Relaxed structures from a DFT study of these cases:
- a Ga dangling bond (backed by three N) with added F near the interface of Al2O3 on Al0.25Ga0.75N(0001)
- a Ga dangling bond (backed by three N) near the interface of Al2O3 on Al0.25Ga0.75N(0001)

They can include metastable forms and reference structures, such as a clean host or a free molecule. Learned potentials proposed many of the starting structures, and made any amorphous part.

A periodic cell (Al71FGa56H4N75O79, charge +1), relaxed in r2SCAN:
286
Lattice="11.4785 0 0 -0.4415 11.47 0 -0.3357 -0.4538 23.5157" pbc="T T T"
N 3.472 0.88 0.023
N 5.562 3.176 0.038
N 8.708 2.4 0.138
N 2.517 3.99 0.123
N 10.935 4.794 0.101
N 7.823 5.492 0.057
N 0.778 10.085 0.06
N 0.343 1.693 0.173
N 4.696 6.287 0.199
N 1.733 7.063 0.249
N 6.898 8.592 0.18
N 6.512 0.162 0.304
N 10.009 7.835 0.3
N 3.926 9.33 0.261
N 9.08 10.92 0.305
Al 5.158 1.459 0.716
Ga 2.167 2.174 0.72
Ga 10.457 3.009 0.731
Ga 7.333 3.717 0.669
Ga 10.916 11.355 0.745
Ga 4.309 4.462 0.758
Ga 1.206 5.242 0.79
Ga 9.55 5.991 0.785
Ga 6.523 6.76 0.767
Al 3.474 7.569 0.837
Ga 0.332 8.312 0.778
Ga 2.544 10.622 0.756
Al 8.256 0.724 0.855
Ga 8.646 9.09 0.874
Al 5.647 9.838 0.852
N 8.206 0.694 2.738
N 5.154 1.395 2.663
N 2.138 2.157 2.709
N 10.502 2.966 2.694
N 7.386 3.726 2.674
N 4.3 4.491 2.725
N 1.23 5.292 2.75
N 9.592 5.996 2.745
N 6.505 6.795 2.728
N 3.382 7.563 2.733
N 0.36 8.241 2.72
N 5.638 9.897 2.746
N 10.887 11.391 2.692
N 8.707 9.087 2.798
N 2.492 10.659 2.759
Ga 0.69 10.062 3.19
Al 6.479 0.192 3.328
Al 3.442 0.94 3.344
Ga 0.347 1.693 3.334
Ga 8.72 2.479 3.337
Ga 5.631 3.201 3.302
Ga 2.538 3.969 3.336
Ga 7.815 5.498 3.34
Ga 4.738 6.282 3.346
Ga 10.037 7.782 3.342
Ga 3.848 9.365 3.342
Ga 10.938 4.741 3.361
Al 1.671 7.03 3.351
Ga 6.934 8.573 3.383
Ga 9.108 10.898 3.356
N 0.199 9.915 5.149
N 6.499 0.195 5.239
N 3.543 1.009 5.272
N 0.305 1.701 5.308
N 8.785 2.487 5.306
N 5.683 3.279 5.265
N 2.546 3.97 5.295
N 10.933 4.71 5.33
N 7.813 5.557 5.299
N 4.788 6.325 5.309
N 1.678 7.032 5.262
N 10.001 7.818 5.306
N 6.997 8.541 5.34
N 3.904 9.383 5.306
N 9.03 10.848 5.317
F 1.43 10.847 5.4
Ga 8.23 0.716 5.93
Ga 5.269 1.538 5.921
Al 10.507 2.969 5.94
Ga 7.44 3.764 5.918
Ga 4.321 4.52 5.89
Ga 1.233 5.236 5.948
Ga 9.592 6.005 5.915
Al 6.528 6.8 5.907
Ga 3.439 7.587 5.931
Al 8.717 9.076 5.921
Ga 5.716 9.857 5.916
Ga 11.151 -0.01 5.983
Ga 2.111 2.187 5.953
Ga 0.298 8.16 5.982
Al 3.033 10.795 6.085
N 4.284 4.499 7.832
N 6.548 6.811 7.796
N 8.771 9.098 7.818
N -0.051 -0.053 7.898
N 8.299 0.715 7.89
N 5.195 1.464 7.87
N 2.074 2.227 7.928
N 10.514 2.907 7.852
N 7.461 3.711 7.871
N 1.266 5.23 7.923
N 9.636 6.019 7.857
N 3.45 7.63 7.879
N 0.373 8.312 7.89
N 5.612 9.883 7.867
N 2.646 10.626 7.878
Ga 4.777 6.298 8.424
Ga 6.524 0.201 8.53
Al 0.345 1.694 8.545
Al 8.765 2.457 8.472
Ga 5.654 3.258 8.46
Al 2.587 3.975 8.486
Ga 10.922 4.723 8.511
Ga 7.858 5.532 8.478
Ga 1.706 7.047 8.529
Ga 10.066 7.796 8.523
Ga 6.984 8.614 8.454
Al 3.904 9.361 8.523
Ga 0.837 10.104 8.518
Ga 9.194 10.88 8.519
Ga 3.43 0.966 8.563
N 4.784 6.282 10.339
N 8.793 2.471 10.352
N 5.623 3.279 10.389
N 2.668 3.984 10.393
N 7.831 5.542 10.421
N 6.957 8.699 10.382
N 3.882 9.411 10.399
N 6.478 0.208 10.485
N 3.388 0.903 10.508
N 0.319 1.683 10.49
N 10.892 4.699 10.478
N 1.711 7.033 10.49
N 10.08 7.764 10.459
N 0.873 10.053 10.481
N 9.23 10.884 10.451
Ga 7.425 3.722 10.932
Ga 1.249 5.203 10.901
Al 4.398 4.567 10.998
Ga 6.519 6.864 10.973
Ga 3.513 7.593 10.999
Ga 8.764 9.108 11.017
Al 5.622 9.908 11.019
Ga 8.301 0.691 11.08
Ga 5.147 1.525 11.06
Ga 2.095 2.239 11.086
Al 10.474 2.933 11.054
Al 2.572 10.603 11.124
Ga -0.041 -0.182 11.187
Ga 9.558 6.012 11.187
Ga 0.358 8.265 11.153
H 8.35 0.686 12.611
O 1.178 4.998 12.726
O 6.611 7.34 12.734
O 7.349 3.363 12.759
O 4.759 4.772 12.752
O 3.883 7.471 12.795
O 9.079 8.956 12.832
O 5.359 9.902 12.751
O 4.742 2.038 12.863
O 10.418 2.979 12.875
O 2.603 10.781 12.915
O 1.875 2.434 12.994
O 9.016 6.103 13.01
O 0.246 7.878 13.047
O -0.227 10.721 12.981
Al 5.701 3.399 13.637
Al 8.169 7.642 13.572
Al 0.517 3.578 13.683
Al 5.333 8.282 13.715
Al 8.773 2.847 13.756
Al 3.995 6.021 13.821
Al 0.846 6.378 13.794
Al 4.178 10.726 13.843
Al 3.321 2.181 14
Al 10.585 9.192 13.96
Al 1.147 11.162 14.194
O 8.688 1.278 14.628
O -0.353 5.34 14.595
O 2.41 6.172 14.665
O 5.544 0.402 14.821
O 4.143 3.567 14.842
Al 9.343 5.695 14.803
O 6.973 8.556 14.764
O 5.113 6.766 14.928
O 4.247 9.298 14.874
O 3.093 0.7 15
O 9.612 7.594 14.988
O 0.435 0.804 15.056
O 6.686 2.915 15.094
O 9.036 3.945 15.062
O 0.749 9.652 15.122
O 9.477 10.191 15.121
Al 10.165 0.444 15.267
Al 7.044 1.088 15.444
O 0.875 3.354 15.412
O 7.532 5.849 15.522
Al 8.003 9.546 15.854
Al 6.517 7.229 16.023
Al 7.5 4.139 16.187
Al -0.11 4.741 16.339
Al 4.509 0.759 16.359
Al 2.353 6.358 16.434
O 7.266 11.014 16.419
Al 0.555 1.928 16.555
Al 4.346 3.875 16.589
Al 4.029 9.032 16.565
O 2.513 8.106 16.741
O 10.312 1.278 16.789
O 9.75 5.688 16.819
Al 0.989 9.119 16.776
O 0.733 6.153 16.88
Al 9.653 7.47 16.91
O 6.144 1.345 17.044
O 7.991 8.167 16.986
O 3.809 2.276 17.123
O 5.926 4.434 17.229
O 5.309 7.947 17.226
O 3.261 5.12 17.301
O 10.805 8.781 17.3
O 3.944 10.665 17.299
O -0.21 3.41 17.554
O 8.483 3.703 17.671
Al 7.152 0.296 17.941
O 1.513 1.326 17.994
Al 9.606 2.386 17.953
O 1.563 9.811 18.366
Al 9.071 5.247 18.559
O 8.478 1.113 18.655
Al 3.249 2.232 18.798
O 9.719 7.115 18.866
Al 5.052 7.577 18.943
Al 10.266 9.21 18.972
Al 1.511 -0.083 19.102
Al 5.877 4.545 19.05
O 5.888 10.706 19.09
O 2.093 3.59 19.214
Al 2.912 5.219 19.246
O 8.669 10.019 19.21
Al 4.073 10.572 19.216
O -0.642 10.923 19.178
Al 0.27 3.359 19.337
O 4.634 5.917 19.317
O 3.733 8.732 19.266
O 1.676 6.563 19.36
O 3.389 0.528 19.476
O 10.551 2.06 19.484
O 4.771 3.189 19.523
O 10.632 4.838 19.506
Al 1.937 8.367 19.523
Al 9.837 0.392 19.56
O 7.514 5.123 19.57
Al -0.187 6.574 19.69
Al 7.092 9.594 19.709
O 6.481 8.001 19.802
O 0.109 8.433 19.952
O 1.566 -0.344 21.021
O 6.691 1.984 21.214
O 0.531 3.516 21.222
O 3.019 5.035 21.179
O 3.97 10.53 21.198
O 9.276 0.525 21.284
O 2.032 8.586 21.348
O 3.39 2.199 21.436
Al 5.205 2.846 21.4
O 5.773 4.67 21.417
Al 3.167 0.374 21.543
O 8.912 3.763 21.463
Al 7.568 5.041 21.499
O 10.804 6.29 21.454
O 7.203 9.671 21.484
O 7.99 6.837 21.595
O 4.799 7.556 21.6
O 9.998 9.194 21.611
Al 0.454 9.514 21.613
Al 10.573 4.463 21.69
Al 6.598 7.988 21.743
Al 8.313 2.034 21.752
Al 2.222 3.547 21.751
Al 4.449 5.807 21.841
Al 3.652 8.922 21.903
Al 9.599 7.455 21.987
Al 8.715 10.389 22.001
H 0.015 1.241 22.667
H 1.389 6.611 22.742
H 6.199 -0.314 22.793

A periodic cell (Al71FGa56H4N75O79, charge +2, net moment 1 μB), relaxed in r2SCAN:
286
Lattice="11.4785 0 0 -0.4415 11.47 0 -0.3357 -0.4538 23.5157" pbc="T T T"
N 3.484 0.883 0.026
N 2.525 3.987 0.121
N 10.93 4.785 0.088
N 7.824 5.488 0.061
N 0.776 10.085 0.052
N 0.355 1.688 0.174
N 8.714 2.393 0.161
N 4.693 6.287 0.203
N 1.733 7.059 0.241
N 6.901 8.58 0.179
N 6.517 0.142 0.32
N 10.008 7.835 0.288
N 3.929 9.331 0.253
N 9.081 10.918 0.306
N 5.597 3.16 0.456
Ga 2.172 2.169 0.738
Ga 10.476 2.999 0.739
Ga 10.916 11.351 0.749
Al 5.145 1.358 0.805
Ga 7.431 3.739 0.757
Ga 4.257 4.516 0.822
Ga 1.196 5.242 0.785
Ga 9.56 5.998 0.784
Ga 6.526 6.757 0.78
Al 3.469 7.578 0.838
Ga 0.33 8.31 0.773
Ga 2.538 10.612 0.754
Al 8.26 0.712 0.877
Ga 8.649 9.086 0.877
Al 5.652 9.816 0.862
N 5.154 1.366 2.715
N 2.145 2.152 2.717
N 10.509 2.96 2.697
N 7.407 3.724 2.727
N 1.231 5.286 2.743
N 9.596 5.993 2.741
N 6.508 6.787 2.735
N 3.384 7.56 2.731
N 0.362 8.235 2.713
N 10.89 11.386 2.692
N 8.21 0.686 2.753
N 4.296 4.492 2.764
N 8.71 9.08 2.797
N 5.641 9.886 2.752
N 2.492 10.653 2.756
Ga 0.69 10.053 3.193
Ga 0.35 1.684 3.345
Ga 5.636 3.192 3.328
Ga 10.042 7.778 3.348
Al 6.493 0.169 3.361
Al 3.431 0.925 3.375
Ga 8.739 2.461 3.368
Ga 2.526 3.962 3.36
Ga 10.94 4.738 3.369
Ga 7.826 5.508 3.369
Ga 4.742 6.293 3.37
Al 1.672 7.026 3.352
Ga 6.94 8.567 3.394
Ga 3.849 9.361 3.352
Ga 9.116 10.887 3.368
N 0.202 9.909 5.148
N 6.506 0.185 5.258
N 3.543 1.003 5.289
N 0.31 1.695 5.312
N 8.793 2.478 5.323
N 5.687 3.273 5.278
N 2.546 3.965 5.306
N 10.936 4.705 5.332
N 7.818 5.555 5.314
N 4.792 6.323 5.32
N 1.68 7.027 5.26
N 10.006 7.813 5.306
N 7.002 8.536 5.344
N 3.906 9.38 5.31
N 9.036 10.841 5.322
F 1.438 10.838 5.39
Ga 8.238 0.706 5.947
Ga 5.273 1.53 5.935
Ga 7.447 3.759 5.93
Ga 4.323 4.516 5.901
Ga 9.599 6.002 5.927
Al 6.532 6.798 5.921
Ga 3.438 7.585 5.939
Al 8.722 9.071 5.93
Ga 5.719 9.848 5.93
Ga 11.157 -0.017 5.99
Ga 2.112 2.182 5.969
Al 10.515 2.965 5.951
Ga 1.234 5.235 5.958
Ga 0.302 8.156 5.986
Al 3.033 10.787 6.097
N 4.287 4.495 7.837
N 6.551 6.808 7.802
N 8.774 9.095 7.822
N -0.048 -0.057 7.901
N 8.304 0.71 7.898
N 5.199 1.458 7.878
N 2.078 2.223 7.934
N 10.52 2.904 7.858
N 7.466 3.708 7.877
N 1.27 5.228 7.926
N 9.641 6.017 7.863
N 3.451 7.627 7.88
N 0.377 8.309 7.891
N 5.614 9.877 7.874
N 2.647 10.62 7.884
Ga 4.779 6.297 8.426
Ga 6.529 0.195 8.537
Al 8.771 2.453 8.477
Ga 5.658 3.254 8.463
Al 2.59 3.973 8.491
Ga 10.927 4.72 8.516
Ga 7.862 5.53 8.482
Ga 1.708 7.045 8.534
Ga 10.071 7.795 8.527
Ga 6.989 8.61 8.462
Al 3.905 9.356 8.528
Ga 0.838 10.099 8.521
Ga 9.199 10.875 8.526
Ga 3.433 0.961 8.568
Al 0.348 1.689 8.551
N 4.785 6.283 10.337
N 8.799 2.467 10.355
N 5.629 3.276 10.388
N 2.672 3.982 10.395
N 7.835 5.542 10.422
N 6.96 8.695 10.387
N 3.884 9.406 10.399
N 6.484 0.203 10.489
N 3.393 0.899 10.509
N 0.323 1.679 10.491
N 10.897 4.699 10.48
N 1.712 7.031 10.492
N 10.084 7.766 10.459
N 0.873 10.051 10.48
N 9.232 10.882 10.456
Ga 7.432 3.722 10.925
Ga 1.255 5.202 10.902
Al 10.48 2.931 11.05
Al 4.404 4.567 10.989
Ga 6.519 6.86 10.973
Ga 3.513 7.59 11.001
Ga 8.765 9.106 11.019
Al 5.623 9.903 11.018
Ga 8.305 0.688 11.082
Ga 5.153 1.52 11.053
Ga 2.098 2.235 11.08
Al 2.572 10.598 11.117
Ga -0.04 -0.185 11.189
Ga 9.563 6.014 11.18
Ga 0.361 8.265 11.153
H 8.353 0.689 12.613
O 4.779 4.78 12.735
O 1.189 4.999 12.729
O 6.601 7.334 12.735
O 5.352 9.894 12.748
O 7.363 3.369 12.752
O 3.873 7.461 12.798
O 9.07 8.956 12.835
O 4.752 2.036 12.855
O 10.43 2.982 12.871
O 2.594 10.77 12.904
O 1.876 2.43 12.991
O 9.025 6.116 13
O 0.249 7.884 13.045
O -0.235 10.72 12.985
Al 5.71 3.407 13.611
Al 8.155 7.641 13.567
Al 8.79 2.85 13.74
Al 0.529 3.575 13.674
Al 5.32 8.278 13.709
Al 3.995 6.008 13.819
Al 0.857 6.387 13.785
Al 4.168 10.723 13.829
Al 3.329 2.179 13.98
Al 10.576 9.184 13.959
Al 1.144 11.156 14.184
O 8.694 1.29 14.626
O -0.342 5.362 14.602
O 2.41 6.176 14.673
O 5.557 0.393 14.803
O 4.13 3.594 14.799
Al 9.359 5.713 14.775
O 6.964 8.562 14.76
O 5.107 6.762 14.931
O 4.231 9.298 14.868
O 3.104 0.686 14.971
O 9.052 3.956 15.045
O 9.631 7.607 14.987
O 0.43 0.802 15.059
O 6.682 2.923 15.079
O 0.75 9.656 15.13
O 9.472 10.189 15.123
Al 10.158 0.439 15.263
Al 7.046 1.099 15.427
O 0.859 3.357 15.409
O 7.557 5.876 15.472
Al 7.994 9.55 15.849
Al 6.515 7.231 16.007
Al 7.522 4.162 16.131
Al 4.519 0.745 16.316
Al -0.117 4.745 16.335
Al 2.344 6.361 16.436
O 7.268 11.024 16.414
Al 0.524 1.931 16.531
Al 4.345 3.889 16.535
Al 4.019 9.033 16.554
O 10.296 1.271 16.795
O 9.746 5.698 16.826
O 2.503 8.108 16.762
Al 0.984 9.134 16.784
O 0.736 6.133 16.915
Al 9.654 7.483 16.895
O 6.133 1.352 17.028
O 3.79 2.277 17.025
O 7.99 8.168 16.982
O 5.93 4.509 17.117
O 5.309 7.963 17.218
O 3.26 5.11 17.292
O 10.805 8.788 17.317
O 3.93 10.673 17.291
O -0.224 3.408 17.553
O 8.463 3.717 17.655
Al 7.145 0.303 17.924
Al 9.588 2.395 17.948
O 1.511 1.313 17.974
O 1.565 9.83 18.38
Al 9.066 5.262 18.547
Al 3.1 2.183 18.623
O 8.447 1.14 18.67
Al 5.89 4.636 18.896
O 9.714 7.122 18.88
Al 5.05 7.607 18.933
Al 10.248 9.204 18.987
Al 1.49 -0.088 19.128
O 5.875 10.73 19.088
O 2.087 3.573 19.194
Al 2.916 5.215 19.215
O 8.652 10.037 19.207
Al 4.058 10.59 19.198
O -0.657 10.925 19.213
O 4.796 3.247 19.322
Al 0.252 3.367 19.337
O 4.643 5.938 19.285
O 3.73 8.748 19.271
O 1.681 6.56 19.369
O 3.389 0.582 19.476
O 10.545 2.058 19.48
O 10.613 4.833 19.518
Al 1.937 8.368 19.522
Al 9.812 0.399 19.562
O 7.487 5.132 19.555
Al -0.187 6.576 19.69
Al 7.075 9.615 19.714
O 6.477 8.017 19.801
O 0.111 8.436 19.956
O 1.587 -0.316 21.032
Al 5.18 2.888 21.011
O 3.036 5.024 21.145
O 0.547 3.518 21.218
O 3.974 10.543 21.185
O 9.223 0.535 21.285
O 2.034 8.6 21.345
O 6.59 1.986 21.363
O 5.737 4.609 21.449
Al 3.206 0.397 21.547
O 3.522 2.252 21.484
O 8.88 3.745 21.455
Al 7.541 5.027 21.499
O 10.798 6.285 21.453
O 7.189 9.675 21.491
O 7.974 6.819 21.592
O 4.797 7.543 21.599
O 9.984 9.196 21.598
Al 0.457 9.524 21.609
Al 10.562 4.454 21.674
Al 6.595 7.986 21.739
Al 8.272 2.032 21.785
Al 2.244 3.554 21.752
Al 4.443 5.797 21.848
Al 3.657 8.927 21.891
Al 9.589 7.45 21.974
Al 8.704 10.391 22.003
H 0.032 1.239 22.667
H 1.386 6.612 22.735
H 6.187 -0.32 22.809

A periodic cell (Al71FGa56H4N75O79, charge +3), relaxed in r2SCAN:
286
Lattice="11.4785 0 0 -0.4415 11.47 0 -0.3357 -0.4538 23.5157" pbc="T T T"
N 3.48 0.885 0.029
N 2.526 3.987 0.126
N 10.928 4.787 0.093
N 7.821 5.489 0.088
N 0.775 10.087 0.056
N 0.349 1.691 0.176
N 8.706 2.399 0.166
N 4.694 6.284 0.215
N 1.731 7.06 0.244
N 6.899 8.582 0.187
N 6.513 0.147 0.324
N 10.005 7.835 0.295
N 3.926 9.332 0.255
N 9.078 10.92 0.309
N 5.594 3.164 0.415
Ga 2.17 2.169 0.733
Ga 10.471 3.004 0.737
Ga 7.393 3.729 0.736
Ga 10.915 11.352 0.748
Al 5.148 1.386 0.789
Ga 4.277 4.493 0.806
Ga 1.198 5.243 0.784
Ga 9.561 5.998 0.787
Ga 6.522 6.761 0.782
Al 3.466 7.579 0.838
Ga 0.329 8.312 0.773
Ga 2.538 10.615 0.753
Al 8.256 0.713 0.875
Ga 8.648 9.089 0.878
Al 5.647 9.822 0.861
N 5.152 1.373 2.719
N 2.14 2.155 2.717
N 10.505 2.963 2.701
N 7.396 3.728 2.741
N 1.227 5.289 2.745
N 9.594 5.997 2.749
N 6.505 6.794 2.745
N 3.381 7.563 2.734
N 0.36 8.238 2.715
N 10.888 11.389 2.693
N 8.208 0.69 2.755
N 4.295 4.492 2.773
N 8.708 9.084 2.802
N 5.639 9.889 2.754
N 2.489 10.655 2.757
Ga 0.689 10.056 3.19
Ga 0.348 1.685 3.342
Ga 5.626 3.188 3.324
Ga 10.042 7.785 3.347
Ga 3.846 9.365 3.349
Al 6.49 0.172 3.355
Al 3.426 0.926 3.369
Ga 8.74 2.461 3.36
Ga 2.517 3.964 3.352
Ga 10.939 4.741 3.367
Ga 7.825 5.515 3.362
Ga 4.735 6.298 3.364
Al 1.668 7.029 3.351
Ga 6.938 8.576 3.393
Ga 9.116 10.891 3.365
N 0.201 9.915 5.148
N 6.503 0.189 5.258
N 3.543 1.006 5.287
N 0.307 1.699 5.313
N 8.788 2.484 5.323
N 5.687 3.278 5.283
N 2.547 3.968 5.304
N 10.935 4.709 5.334
N 7.817 5.556 5.315
N 4.789 6.323 5.319
N 1.677 7.03 5.26
N 10.003 7.817 5.309
N 7 8.54 5.347
N 3.905 9.382 5.311
N 9.034 10.845 5.323
F 1.434 10.843 5.39
Ga 8.236 0.708 5.94
Ga 5.269 1.531 5.931
Al 10.516 2.969 5.949
Ga 7.444 3.761 5.931
Ga 4.32 4.519 5.9
Ga 9.601 6.007 5.924
Al 6.528 6.803 5.914
Ga 3.433 7.588 5.935
Al 8.72 9.075 5.927
Ga 5.715 9.85 5.925
Ga 11.156 -0.013 5.987
Ga 2.111 2.183 5.965
Ga 1.234 5.24 5.955
Ga 0.301 8.162 5.984
Al 3.03 10.788 6.094
N 4.286 4.497 7.836
N 6.55 6.807 7.8
N 8.774 9.096 7.825
N -0.05 -0.056 7.902
N 8.303 0.71 7.898
N 5.199 1.46 7.878
N 2.077 2.224 7.932
N 10.517 2.905 7.859
N 7.466 3.709 7.88
N 1.269 5.228 7.923
N 9.639 6.019 7.863
N 3.451 7.627 7.877
N 0.376 8.31 7.89
N 5.615 9.879 7.875
N 2.646 10.622 7.882
Ga 4.776 6.298 8.426
Ga 6.526 0.196 8.527
Al 8.772 2.455 8.472
Ga 5.655 3.256 8.463
Al 2.588 3.973 8.49
Ga 10.927 4.723 8.516
Ga 7.862 5.533 8.482
Ga 1.707 7.045 8.531
Ga 10.073 7.796 8.526
Ga 6.987 8.609 8.459
Al 3.902 9.356 8.526
Ga 0.838 10.099 8.521
Ga 9.201 10.877 8.517
Ga 3.429 0.961 8.567
Al 0.349 1.69 8.551
N 4.786 6.282 10.336
N 8.798 2.458 10.36
N 5.628 3.276 10.385
N 2.672 3.981 10.393
N 7.837 5.541 10.421
N 6.961 8.694 10.385
N 3.884 9.405 10.396
N 6.484 0.205 10.489
N 3.391 0.898 10.507
N 0.323 1.677 10.491
N 10.897 4.698 10.478
N 1.714 7.031 10.488
N 10.085 7.763 10.459
N 0.872 10.049 10.479
N 9.236 10.879 10.458
Ga 7.428 3.723 10.924
Ga 1.256 5.202 10.903
Al 4.401 4.566 10.993
Ga 6.519 6.855 10.976
Ga 3.513 7.591 11.001
Ga 8.764 9.1 11.022
Al 5.619 9.899 11.02
Ga 8.302 0.684 11.053
Ga 5.146 1.524 11.055
Ga 2.099 2.236 11.085
Al 10.486 2.931 11.053
Al 2.573 10.596 11.118
Ga -0.031 -0.183 11.194
Ga 9.566 6.011 11.188
Ga 0.364 8.264 11.156
H 8.36 0.62 12.609
O 7.363 3.358 12.744
O 4.782 4.779 12.737
O 1.193 5.001 12.726
O 6.607 7.342 12.731
O 5.352 9.901 12.748
O 3.88 7.464 12.794
O 9.077 8.951 12.832
O 4.752 2.035 12.852
O 10.429 2.986 12.87
O 2.593 10.764 12.902
O 1.878 2.432 12.991
O 9.025 6.109 13.004
O 0.252 7.879 13.042
O -0.235 10.722 12.985
Al 5.711 3.401 13.617
Al 8.161 7.638 13.575
Al 8.788 2.867 13.744
Al 0.529 3.583 13.678
Al 5.325 8.285 13.713
Al 4.002 6.013 13.818
Al 0.863 6.385 13.789
Al 4.164 10.727 13.834
Al 3.329 2.174 13.983
Al 10.586 9.177 13.967
Al 1.15 11.15 14.187
O 8.695 1.266 14.56
O -0.337 5.355 14.597
O 2.419 6.174 14.672
O 5.56 0.395 14.8
O 4.146 3.578 14.804
Al 9.365 5.71 14.788
O 6.971 8.564 14.759
O 5.117 6.766 14.925
O 4.236 9.299 14.869
O 3.112 0.676 14.966
O 9.633 7.605 14.985
O 0.44 0.795 15.063
O 6.708 2.916 15.07
O 9.06 3.952 15.057
O 0.747 9.645 15.124
O 9.476 10.187 15.116
Al 10.167 0.437 15.242
Al 7.051 1.092 15.421
O 0.867 3.355 15.41
O 7.559 5.873 15.476
Al 8 9.553 15.849
Al 6.52 7.233 16.011
Al 7.522 4.159 16.14
Al 4.525 0.745 16.321
Al -0.109 4.744 16.337
Al 2.35 6.362 16.436
O 7.281 11.035 16.407
Al 0.524 1.934 16.532
Al 4.341 3.883 16.541
Al 4.023 9.034 16.557
O 10.275 1.298 16.759
O 9.752 5.697 16.821
O 2.508 8.109 16.759
Al 0.986 9.127 16.783
O 0.737 6.142 16.904
Al 9.657 7.481 16.901
O 6.139 1.353 17.023
O 3.79 2.272 17.034
O 7.993 8.17 16.981
O 5.929 4.494 17.122
O 5.312 7.959 17.219
O 3.259 5.108 17.294
O 10.803 8.789 17.314
O 3.936 10.673 17.293
O -0.219 3.411 17.555
O 8.465 3.721 17.661
Al 7.147 0.304 17.924
Al 9.588 2.397 17.949
O 1.507 1.316 17.975
O 1.564 9.825 18.378
Al 9.069 5.262 18.549
Al 3.106 2.183 18.637
O 8.453 1.137 18.668
Al 5.887 4.622 18.903
O 9.713 7.114 18.876
Al 5.051 7.601 18.935
Al 10.252 9.212 18.984
Al 1.492 -0.089 19.124
O 5.879 10.728 19.086
O 2.088 3.573 19.203
Al 2.916 5.215 19.221
O 8.654 10.036 19.218
Al 4.06 10.588 19.201
O -0.657 10.93 19.203
O 4.798 3.237 19.347
Al 0.254 3.365 19.339
O 4.644 5.932 19.288
O 3.732 8.744 19.274
O 1.678 6.558 19.369
O 3.384 0.574 19.477
O 10.545 2.058 19.478
O 10.614 4.831 19.524
Al 1.936 8.367 19.523
Al 9.813 0.399 19.567
O 7.486 5.13 19.555
Al -0.188 6.577 19.694
Al 7.074 9.613 19.718
O 6.476 8.013 19.806
O 0.107 8.436 19.956
O 1.581 -0.321 21.032
Al 5.176 2.886 21.05
O 0.542 3.515 21.224
O 3.036 5.024 21.153
O 3.973 10.542 21.188
O 9.23 0.537 21.292
O 6.603 1.978 21.344
O 2.031 8.596 21.347
Al 3.198 0.392 21.545
O 3.504 2.245 21.479
O 8.879 3.75 21.462
O 5.743 4.615 21.458
Al 7.542 5.027 21.478
O 10.796 6.287 21.457
O 7.187 9.672 21.496
O 7.971 6.812 21.604
O 4.795 7.541 21.607
O 9.984 9.194 21.607
Al 0.455 9.522 21.61
Al 10.562 4.457 21.674
Al 6.591 7.984 21.741
Al 8.28 2.032 21.784
Al 2.239 3.553 21.752
Al 4.443 5.797 21.855
Al 3.654 8.926 21.891
Al 9.588 7.451 21.98
Al 8.703 10.39 22.004
H 0.026 1.242 22.669
H 1.384 6.615 22.738
H 6.184 -0.316 22.812
